Relaxed structures from a DFT study of these cases:
- the sublimation Y2(C4H14NSi2)6(s) → Y2(C4H14NSi2)6(g) (C4H14NSi2 has SMILES C[SiH](C)[N-][SiH](C)C); molecular crystal, 2 formula units per primitive cell
- the sublimation 1/2 Y2(C4H14NSi2)6(s) → YC12H42N3Si6(g) (C4H14NSi2 has SMILES C[SiH](C)[N-][SiH](C)C); molecular crystal, 2 formula units per primitive cell
- gaseous Y2(C4H14NSi2)6 in the saturated vapor over solid Y2(C4H14NSi2)6 (C4H14NSi2 has SMILES C[SiH](C)[N-][SiH](C)C); molecular crystal, 2 formula units per primitive cell
- gaseous YC12H42N3Si6 in the saturated vapor over solid Y2(C4H14NSi2)6 (C4H14NSi2 has SMILES C[SiH](C)[N-][SiH](C)C); molecular crystal, 2 formula units per primitive cell
- gaseous Y2(C4H14NSi2)6 (C4H14NSi2 has SMILES C[SiH](C)[N-][SiH](C)C); 2 formula units per primitive cell
- gaseous YC12H42N3Si6, the monomer of Y2(C4H14NSi2)6 (C4H14NSi2 has SMILES C[SiH](C)[N-][SiH](C)C); 2 formula units per primitive cell

They can include metastable forms, forms that only their symmetry keeps from distorting, and reference structures, such as a clean host or a free molecule. Many lattices were held, and may come from another functional.

The crystal (Y2(C4H14NSi2)6), relaxed in rev-vdW-DF2 with the lattice free:
{"group": "P-1", "cell": {"a": 10.905, "b": 11.022, "c": 25.012, "alpha": 78.97, "beta": 79.6, "gamma": 60.98}, "sites": [["C", "2i", 0.0049, 0.2567, 0.6443], ["C", "2i", 0.013, 0.0224, 0.426], ["C", "2i", 0.0469, 0.659, 0.9968], ["C", "2i", 0.0767, 0.8778, 0.7667], ["C", "2i", 0.0952, 0.0114, 0.9178], ["C", "2i", 0.121, 0.1561, 0.1377], ["C", "2i", 0.1389, 0.2348, 0.486], ["C", "2i", 0.1728, 0.1857, 0.7409], ["C", "2i", 0.219, 0.2611, 0.9281], ["C", "2i", 0.2284, 0.8223, 0.0658], ["C", "2i", 0.2392, 0.5532, 0.8453], ["C", "2i", 0.2433, 0.8327, 0.6354], ["C", "2i", 0.2516, 0.7346, 0.2544], ["C", "2i", 0.2606, 0.6719, 0.5064], ["C", "2i", 0.3045, 0.4529, 0.7332], ["C", "2i", 0.3535, 0.3306, 0.4344], ["C", "2i", 0.3592, 0.9079, 0.3392], ["C", "2i", 0.3867, 0.421, 0.5908], ["C", "2i", 0.4098, 0.4289, 0.2958], ["C", "2i", 0.4189, 0.799, 0.7984], ["C", "2i", 0.4542, 0.6223, 0.9359], ["C", "2i", 0.4661, 0.01, 0.1895], ["C", "2i", 0.4833, 0.1482, 0.0443], ["C", "2i", 0.4936, 0.9618, 0.4231], ["H", "2i", 0.0023, 0.6201, 0.972], ["H", "2i", 0.0097, 0.7712, 0.9824], ["H", "2i", 0.0193, 0.8292, 0.337], ["H", "2i", 0.0198, 0.4886, 0.0927], ["H", "2i", 0.0224, 0.1467, 0.3224], ["H", "2i", 0.0307, 0.2061, 0.1131], ["H", "2i", 0.0356, 0.9746, 0.7381], ["H", "2i", 0.0464, 0.9247, 0.4088], ["H", "2i", 0.0529, 0.213, 0.4822], ["H", "2i", 0.0576, 0.9767, 0.5364], ["H", "2i", 0.072, 0.8586, 0.1656], ["H", "2i", 0.0822, 0.6648, 0.3794], ["H", "2i", 0.0928, 0.9131, 0.9163], ["H", "2i", 0.0938, 0.4343, 0.3956], ["H", "2i", 0.099, 0.316, 0.5137], ["H", "2i", 0.1003, 0.2134, 0.6152], ["H", "2i", 0.103, 0.0155, 0.9607], ["H", "2i", 0.1041, 0.9007, 0.8026], ["H", "2i", 0.1073, 0.4218, 0.6666], ["H", "2i", 0.1073, 0.0208, 0.4368], ["H", "2i", 0.1273, 0.1193, 0.7647], ["H", "2i", 0.1382, 0.3925, 0.8166], ["H", "2i", 0.1457, 0.4944, 0.5466], ["H", "2i", 0.1562, 0.822, 0.2381], ["H", "2i", 0.1625, 0.6046, 0.9893], ["H", "2i", 0.168, 0.7541, 0.4864], ["H", "2i", 0.1698, 0.5742, 0.8838], ["H", "2i", 0.1719, 0.0426, 0.1354], ["H", "2i", 0.1746, 0.8018, 0.746], ["H", "2i", 0.1833, 0.0965, 0.2441], ["H", "2i", 0.1925, 0.0059, 0.8935], ["H", "2i", 0.1968, 0.195, 0.1195], ["H", "2i", 0.2087, 0.222, 0.77], ["H", "2i", 0.217, 0.9316, 0.6501], ["H", "2i", 0.2236, 0.1391, 0.5054], ["H", "2i", 0.2326, 0.922, 0.0602], ["H", "2i", 0.2326, 0.796, 0.0249], ["H", "2i", 0.2512, 0.1577, 0.9524], ["H", "2i", 0.255, 0.3185, 0.9477], ["H", "2i", 0.2568, 0.7504, 0.296], ["H", "2i", 0.2601, 0.6428, 0.8307], ["H", "2i", 0.2657, 0.1197, 0.7145], ["H", "2i", 0.2749, 0.2454, 0.8868], ["H", "2i", 0.2787, 0.4039, 0.7057], ["H", "2i", 0.287, 0.9546, 0.3069], ["H", "2i", 0.2926, 0.4251, 0.0364], ["H", "2i", 0.3062, 0.8285, 0.5953], ["H", "2i", 0.3079, 0.2524, 0.2413], ["H", "2i", 0.3094, 0.8659, 0.3749], ["H", "2i", 0.3102, 0.5266, 0.1945], ["H", "2i", 0.311, 0.7457, 0.6638], ["H", "2i", 0.3135, 0.4433, 0.4354], ["H", "2i", 0.3161, 0.7223, 0.5183], ["H", "2i", 0.3206, 0.5386, 0.7081], ["H", "2i", 0.3243, 0.7403, 0.0842], ["H", "2i", 0.3328, 0.6032, 0.4755], ["H", "2i", 0.334, 0.8549, 0.8296], ["H", "2i", 0.3406, 0.4612, 0.8546], ["H", "2i", 0.3429, 0.739, 0.2283], ["H", "2i", 0.3632, 0.7005, 0.9139], ["H", "2i", 0.3715, 0.3447, 0.623], ["H", "2i", 0.3817, 0.9945, 0.1788], ["H", "2i", 0.3832, 0.8518, 0.7579], ["H", "2i", 0.3856, 0.2775, 0.4754], ["H", "2i", 0.3943, 0.4679, 0.3352], ["H", "2i", 0.4053, 0.3743, 0.7492], ["H", "2i", 0.4074, 0.1065, 0.05], ["H", "2i", 0.4085, 0.1354, 0.5846], ["H", "2i", 0.4154, 0.6089, 0.9793], ["H", "2i", 0.4159, 0.3245, 0.3041], ["H", "2i", 0.4227, 0.9308, 0.9355], ["H", "2i", 0.428, 0.9345, 0.4571], ["H", "2i", 0.434, 0.6915, 0.8029], ["H", "2i", 0.442, 0.0331, 0.8412], ["H", "2i", 0.4441, 0.4627, 0.6072], ["H", "2i", 0.4475, 0.2941, 0.4046], ["H", "2i", 0.4547, 0.3638, 0.5562], ["H", "2i", 0.4559, 0.8191, 0.3238], ["H", "2i", 0.477, 0.9674, 0.5632], ["H", "2i", 0.4835, 0.8403, 0.9999], ["H", "2i", 0.4887, 0.5805, 0.7253], ["H", "2i", 0.4932, 0.9428, 0.6853], ["H", "2i", 0.4948, 0.5221, 0.9195], ["H", "2i", 0.4979, 0.9496, 0.2296], ["N", "2i", 0.0022, 0.3568, 0.2252], ["N", "2i", 0.0542, 0.6794, 0.116], ["N", "2i", 0.1026, 0.6637, 0.6181], ["N", "2i", 0.109, 0.5444, 0.2675], ["N", "2i", 0.2517, 0.1991, 0.365], ["N", "2i", 0.3276, 0.3176, 0.1387], ["Si", "2i", 0.0211, 0.3572, 0.929], ["Si", "2i", 0.0392, 0.332, 0.6978], ["Si", "2i", 0.0596, 0.1858, 0.2114], ["Si", "2i", 0.0651, 0.8318, 0.1098], ["Si", "2i", 0.0805, 0.8243, 0.6253], ["Si", "2i", 0.165, 0.5158, 0.7919], ["Si", "2i", 0.212, 0.2944, 0.4184], ["Si", "2i", 0.2143, 0.5646, 0.5672], ["Si", "2i", 0.2641, 0.5587, 0.2541], ["Si", "2i", 0.3997, 0.0402, 0.3589], ["Si", "2i", 0.4048, 0.3212, 0.072], ["Si", "2i", 0.416, 0.1988, 0.1911], ["Y", "2i", 0.0673, 0.3456, 0.317], ["Y", "2i", 0.1285, 0.4842, 0.1757]]}

A free molecule (24 C, 84 H, 6 N, 12 Si and 2 Y atoms), relaxed in rev-vdW-DF2:
128
pbc="F F F"
H -1.115 1.738 -5.105
H -0.532 0.293 -5.97
H 0.248 0.798 -4.452
H -3.226 -0.784 -6.145
H -3.947 0.583 -5.269
H -4.282 -1.091 -4.751
H -3.852 5.855 -0.719
H -5.283 5.341 0.196
H -4.956 4.632 -1.4
H -2.396 3.687 2.689
H -3.78 4.797 2.572
H -2.214 5.248 1.854
H 3.905 -4.385 -2.703
H 5.541 -4.198 -2.034
H 4.752 -2.821 -2.839
H 3.325 -4.438 1.566
H 4.681 -5.212 0.699
H 3.008 -5.408 0.11
H 0.84 -4.624 2.745
H 0.761 -5.067 4.471
H 2.332 -4.997 3.636
H 3.562 -3.011 5.655
H 2.594 -1.621 6.216
H 2.064 -3.279 6.571
H 4.49 1.186 -1.084
H 4.158 0.846 -2.796
H 3.763 -0.376 -1.55
H 1.636 3.987 -1.492
H 2.185 3.492 -3.103
H 3.36 3.635 -1.778
H -4.615 2.541 -2.155
H -5.967 1.498 -1.643
H -5.375 1.424 -3.32
H -5.661 -1.274 -2.736
H -5.414 -1.666 -1.026
H -4.284 -2.294 -2.251
H -1.459 6.169 -1.492
H -0.053 5.702 -2.473
H -0.069 5.385 -0.714
H -2.986 2.961 -3.819
H -3.358 4.65 -3.375
H -1.904 4.283 -4.332
H -1.054 -0.31 4.569
H -1.585 1.389 4.457
H 0.017 0.903 3.833
H -4.201 0.714 2.93
H -4.166 -0.611 1.751
H -3.734 -0.919 3.461
H 2.388 -0.939 -3.606
H 0.975 -1.802 -4.272
H 2.509 -2.667 -4.021
H 1.237 -4.808 -2.525
H -0.374 -4.094 -2.768
H 0.171 -4.547 -1.124
H 3.016 1.12 4.253
H 4.77 1.09 3.916
H 4.094 0.06 5.195
H 5.364 -2.326 4.129
H 6.096 -1.47 2.752
H 5.121 -2.932 2.467
H 0.968 4.48 1.18
H 0.637 3.793 2.786
H -0.445 3.43 1.413
H 4.217 1.938 1.156
H 3.679 3.156 2.338
H 3.639 3.537 0.605
H -3.397 -2.849 -0.201
H -2.225 -4.151 -0.498
H -2.043 -2.578 -1.332
H -1.608 -2.875 3.547
H -1.874 -4.336 2.572
H -3.145 -3.099 2.658
H -1.412 -1.76 -4.017
H -4.441 2.537 0.778
H 4.928 -2.269 0.119
H 0.142 -2.228 4.592
H 1.166 0.891 -2.648
H 0.184 -1.435 -1.421
H -3.548 0.365 -0.299
H -0.439 2.7 -2.286
H -1.881 1.578 1.539
H 3.646 -0.311 1.554
H 1.548 1.092 2.399
H 0.084 -3.019 0.927
N -2.293 0.188 -2.446
N -2.217 2.991 -0.575
N 2.401 -2.287 -0.607
N 2.15 -1.722 2.95
C -0.718 0.719 -4.97
C -3.504 -0.418 -5.142
C -4.481 4.984 -0.471
C -2.904 4.406 2.028
C 4.576 -3.684 -2.178
C 3.715 -4.696 0.57
C 1.345 -4.513 3.717
C 2.535 -2.641 5.806
C 3.778 0.7 -1.77
C 2.332 3.324 -2.023
C -5.061 1.546 -2.27
C -4.889 -1.424 -1.964
C -0.685 5.394 -1.624
C -2.544 3.919 -3.511
C -1.032 0.59 3.935
C -3.657 -0.197 2.634
C 1.845 -1.893 -3.603
C 0.491 -4.123 -2.087
C 3.901 0.47 4.191
C 5.202 -2.025 3.081
C 0.603 3.581 1.704
C 3.479 2.732 1.34
C -2.332 -3.06 -0.387
C -2.056 -3.249 2.616
N 1.242 1.19 -0.111
N -1.029 -0.747 1.136
Si -1.963 -0.353 -4.052
Si -3.484 3.637 0.403
Si 3.887 -3.159 -0.502
Si 1.521 -2.705 4.216
Si 2.082 1.495 -1.619
Si -3.88 0.168 -1.786
Si -1.52 3.737 -1.944
Si -1.865 0.252 2.291
Si 1.28 -2.425 -1.891
Si 3.671 -0.942 2.965
Si 1.702 2.121 1.289
Si -1.339 -2.458 1.073
Y -1.176 0.985 -0.663
Y 1.389 -1.03 0.942

A free molecule (24 C, 84 H, 6 N, 12 Si and 2 Y atoms), relaxed in rev-vdW-DF2:
128
pbc="F F F"
H -2.03 -2.202 -4.53
H -1.838 -3.942 -4.195
H -0.656 -2.776 -3.556
H -5.263 -3.368 -1.961
H -4.489 -4.312 -3.248
H -4.941 -2.62 -3.548
H -3.766 4.109 -4.232
H -4.939 4.708 -3.043
H -5.029 3.023 -3.599
H -1.539 4.833 -0.647
H -2.908 5.764 -1.301
H -1.585 5.249 -2.376
H 4.635 -3.949 0.004
H 5.641 -3.785 1.465
H 5.096 -2.333 0.589
H 2.012 -5.156 3.167
H 3.731 -5.55 2.934
H 2.597 -5.711 1.576
H 2.469 -1.553 5.359
H 2.722 -0.444 6.736
H 4.056 -0.793 5.604
H 4.376 2.303 5.198
H 2.986 3.276 4.655
H 3.007 2.58 6.296
H 4.08 -0.956 -2.02
H 3.337 -2.351 -2.834
H 3.159 -2.151 -1.068
H 2.959 0.392 -4.224
H 1.372 1.196 -4.111
H 1.497 -0.423 -4.821
H -4.919 1.025 -2.639
H -6.173 0.841 -1.387
H -5.926 -0.447 -2.59
H -6.136 -1.976 -0.267
H -5.664 -1.035 1.157
H -4.74 -2.492 0.712
H -1.582 3.353 -5.286
H -0.478 2.059 -5.797
H -0.064 3.095 -4.401
H -3.696 -0.194 -4.276
H -3.916 1.343 -5.157
H -2.728 0.152 -5.734
H -0.063 3.203 3.62
H 0.025 4.356 2.266
H 1.173 2.99 2.359
H -3.048 3.795 1.824
H -3.62 2.117 1.772
H -2.889 2.771 3.269
H -0.019 -4.652 -1.456
H 1.569 -5.102 -0.787
H 1.426 -3.686 -1.855
H -0.014 -5.299 1.706
H -1.479 -4.447 1.171
H -0.587 -3.879 2.615
H 4.001 3.163 1.478
H 5.627 2.528 1.101
H 5.191 2.923 2.779
H 6.012 0.249 3.764
H 6.526 -0.191 2.12
H 5.424 -1.265 3.032
H 1.51 3.596 -2.779
H 1.358 4.398 -1.2
H 0.045 3.347 -1.796
H 4.412 1.253 -1.161
H 4.23 3.017 -1.304
H 3.799 1.977 -2.674
H -2.62 -2.544 3.128
H -2.454 -2.201 1.382
H -3.569 -1.238 2.385
H -2.848 0.628 4.342
H -1.185 1.215 4.655
H -1.679 -0.394 5.209
H -2.344 -3.853 -1.261
H -4.041 3.093 -0.7
H 3.602 -2.604 3.264
H 0.958 1.011 4.823
H 0.463 -1.53 -2.433
H -0.25 -1.993 0.096
H -3.564 0.578 0.044
H -0.874 0.246 -3.407
H -1.033 2.658 0.111
H 3.849 0.127 0.766
H 2.049 2.252 0.555
H 0.037 -1.243 3.048
N -2.775 -1.241 -1.477
N -2.202 1.991 -2.235
N 1.939 -2.477 1.224
N 2.71 0.567 2.929
C -1.723 -2.932 -3.765
C -4.54 -3.311 -2.788
C -4.334 3.832 -3.328
C -2.204 4.942 -1.517
C 4.797 -3.343 0.911
C 2.849 -5.094 2.454
C 2.969 -0.624 5.677
C 3.278 2.392 5.244
C 3.195 -1.614 -2.025
C 1.888 0.23 -4.024
C -5.408 0.305 -1.973
C -5.268 -1.618 0.309
C -0.887 2.58 -4.916
C -3.172 0.598 -4.829
C 0.132 3.292 2.539
C -2.831 2.771 2.17
C 0.924 -4.248 -1.058
C -0.477 -4.305 1.607
C 4.805 2.504 1.835
C 5.675 -0.217 2.822
C 1.136 3.468 -1.75
C 3.779 2.048 -1.575
C -2.591 -1.743 2.372
C -1.787 0.336 4.39
N 1.194 0.47 -1.039
N -0.822 0.556 1.465
Si -2.809 -2.794 -2.233
Si -3.181 3.373 -1.903
Si 3.248 -3.31 1.987
Si 2.432 0.829 4.608
Si 1.645 -0.602 -2.346
Si -4.194 -0.534 -0.809
Si -1.819 1.392 -3.791
Si -1.119 2.273 1.578
Si 0.592 -3.234 0.49
Si 4.213 0.743 2.137
Si 2.006 2.015 -0.94
Si -1.274 -0.489 2.783
Y -1.28 0.368 -0.967
Y 1.458 -0.293 1.29

A free molecule (12 C, 42 H, 3 N, 6 Si and 1 Y atoms), relaxed in rev-vdW-DF2:
64
pbc="F F F"
H -2.645 -2.34 -0.518
H -3.419 -3.656 0.404
H -1.756 -3.847 -0.205
H -4.019 -1.836 2.83
H -3.378 -0.47 1.888
H -2.734 -0.807 3.516
H -1.379 4.061 3.257
H 0.073 3.575 4.165
H -1.157 2.358 3.725
H 1.847 4.199 0.324
H 1.993 4.706 2.03
H 0.631 5.285 1.039
H 1.662 -3.165 -2.918
H 0.033 -3.684 -3.424
H 0.388 -3.42 -1.699
H 0.051 0.385 -4.774
H -0.192 -1.282 -5.352
H 1.437 -0.73 -4.903
H 1.134 -0.963 4.408
H 2.476 -2.138 4.311
H 0.8 -2.709 4.513
H 1.263 -4.497 1.84
H 2.914 -3.831 1.829
H 1.869 -3.659 0.39
H -2.269 3.691 -1.994
H -3.089 2.21 -2.558
H -1.308 2.313 -2.595
H -3.643 1.86 1.689
H -3.849 3.337 0.718
H -4.566 1.806 0.162
H 2.37 1.81 -3.955
H 3.376 2.64 -2.742
H 1.595 2.755 -2.659
H 4.817 0.038 -1.983
H 3.897 -1.382 -1.409
H 3.866 -0.933 -3.132
H -1.556 -3.534 2.79
H 1.266 1.788 2.022
H -1.412 -1.171 -2.605
H 2.094 -0.913 1.563
H -1.982 0.36 -0.453
H 2.489 1.061 -0.347
N -0.319 -1.543 1.563
N -0.668 2.227 0.535
N 0.876 -0.252 -1.711
C -2.467 -3.128 0.232
C -3.102 -1.274 2.588
C -0.63 3.26 3.379
C 1.28 4.418 1.242
C 0.585 -3.045 -2.716
C 0.369 -0.661 -4.635
C 1.43 -1.95 4.021
C 1.881 -3.653 1.491
C -2.205 2.591 -2.02
C -3.688 2.248 0.661
C 2.437 2.083 -2.889
C 3.881 -0.529 -2.106
Si -1.797 -2.394 1.827
Si 0.246 2.941 1.752
Si 0.067 -1.24 -2.866
Si 1.199 -2.04 2.162
Si -2.107 1.893 -0.284
Si 2.373 0.549 -1.81
Y 0.369 0.227 0.399

A free molecule (12 C, 42 H, 3 N, 6 Si and 1 Y atoms), relaxed in rev-vdW-DF2:
64
pbc="F F F"
H 2.489 -0.857 -2.357
H 3.768 -2.091 -2.483
H 3.884 -0.805 -1.253
H 1.776 -4.384 -2.225
H 0.409 -3.25 -2.079
H 0.676 -4.484 -0.826
H -3.411 -2.808 -2.539
H -3.72 -3.551 -0.951
H -2.051 -3.43 -1.572
H -5.181 -1.081 0.147
H -5.004 -0.226 -1.405
H -4.407 0.527 0.094
H 1.01 3.777 -1.473
H 2.11 4.929 -0.672
H 0.381 4.9 -0.244
H 3.321 1.176 1.028
H 3.972 2.596 0.171
H 2.894 1.462 -0.675
H 1.456 -4.471 2.391
H -0.249 -4.043 2.098
H 0.453 -3.864 3.731
H 3.524 -2.044 3.051
H 2.405 -1.628 4.374
H 2.845 -0.401 3.153
H -2.227 2.11 -3.657
H -0.543 2.686 -3.75
H -1.463 2.857 -2.23
H -1.167 -0.762 -4.613
H 0.467 -0.058 -4.665
H 0.158 -1.528 -3.703
H -2.589 3.369 0.353
H -1.893 4.569 1.47
H -3.275 3.575 1.99
H -0.293 3.47 4.061
H -1.779 2.569 4.456
H -0.22 1.709 4.302
H 3.293 -3.388 0.196
H -2.248 -1.473 0.707
H 1.962 3.731 2.076
H -0.008 -1.089 2.595
H 0.609 0.736 -1.739
H -1.867 0.909 1.919
N 1.323 -1.652 0.557
N -1.646 -0.219 -1.341
N 0.236 1.963 1.102
C 3.187 -1.48 -1.773
C 1.186 -3.787 -1.51
C -3.02 -2.913 -1.514
C -4.514 -0.43 -0.439
C 1.242 4.267 -0.514
C 3.081 1.959 0.291
C 0.657 -3.757 2.654
C 2.619 -1.467 3.306
C -1.283 2.199 -3.094
C -0.265 -0.56 -4.012
C -2.339 3.563 1.408
C -0.834 2.524 3.892
Si 2.266 -2.574 -0.554
Si -2.841 -1.227 -0.717
Si 1.595 2.983 0.818
Si 1.19 -2.011 2.222
Si -0.701 0.508 -2.534
Si -1.137 2.275 2.058
Y -0.271 -0.103 0.442
